Relaxed crystal structures

HfBeZn (P63/mmc), relaxed in r2SCAN:
{"group": "P6_3/mmc", "cell": {"a": 4.009, "c": 6.373}, "sites": [["Hf", "2a", 0, 0, 0], ["Zn", "2c", "1/3", "2/3", 0.25], ["Be", "2d", "1/3", "2/3", 0.75]]}

LiScZn2Si2 (P-3m1), relaxed in r2SCAN:
{"group": "P-3m1", "cell": {"a": 4.105, "c": 6.445}, "sites": [["Sc", "1a", 0, 0, 0], ["Li", "1b", 0, 0, 0.5], ["Si", "2d", "1/3", "2/3", 0.2476], ["Zn", "2d", "1/3", "2/3", 0.6959]]}

BeZnSi (F-43m), relaxed in r2SCAN:
{"group": "F-43m", "cell": {"a": 5.583}, "sites": [["Si", "4a", 0, 0, 0], ["Be", "4c", 0.25, 0.25, 0.25], ["Zn", "4d", 0.75, 0.75, 0.75]]}
